Relaxed surfaces of YTlO2Br2 (Pmmn)

Miller indices refer to the conventional cell with roughly a = 3.8 Å, b = 4.2 Å, c = 17.7 Å. A slab's termination, or an adsorbate's site, needn't be the most stable one. Unless it was free, the lattice is the bulk crystal's, which may come from another functional.

A (001) slab (4 Br, 4 O, 2 Tl and 2 Y atoms), relaxed in r2SCAN+rVV10:
12
Lattice="3.8243 0 0 0 4.1678 0 0 0 30.3071" pbc="T T F"
Br 2.868 3.126 7.65
Tl 0.956 3.126 9.624
O 0.956 1.042 10.421
O 2.868 3.126 11
Y 2.868 1.042 11.735
Br 0.956 1.042 13.795
Br 2.868 3.126 16.512
Y 0.956 3.126 18.572
O 0.956 1.042 19.307
O 2.868 3.126 19.886
Tl 2.868 1.042 20.684
Br 0.956 1.042 22.657

A (001) slab (8 Br, 8 O, 4 Tl and 4 Y atoms), relaxed in r2SCAN+rVV10 with the first 12 atoms held:
24
Lattice="3.8243 0 0 0 4.1678 0 0 0 47.908" pbc="T T F"
Br 2.868 3.126 16.512
Y 0.956 3.126 18.572
O 0.956 1.042 19.307
O 2.868 3.126 19.886
Tl 2.868 1.042 20.684
Br 0.956 1.042 22.657
Br 2.868 3.126 25.251
Tl 0.956 3.126 27.224
O 0.956 1.042 28.022
O 2.868 3.126 28.601
Y 2.868 1.042 29.336
Br 0.956 1.042 31.396
Br 2.868 3.126 7.65
Tl 0.956 3.126 9.624
O 0.956 1.042 10.421
O 2.868 3.126 11
Y 2.868 1.042 11.735
Br 0.956 1.042 13.795
Br 2.868 3.126 34.113
Y 0.956 3.126 36.173
O 0.956 1.042 36.908
O 2.868 3.126 37.487
Tl 2.868 1.042 38.284
Br 0.956 1.042 40.258
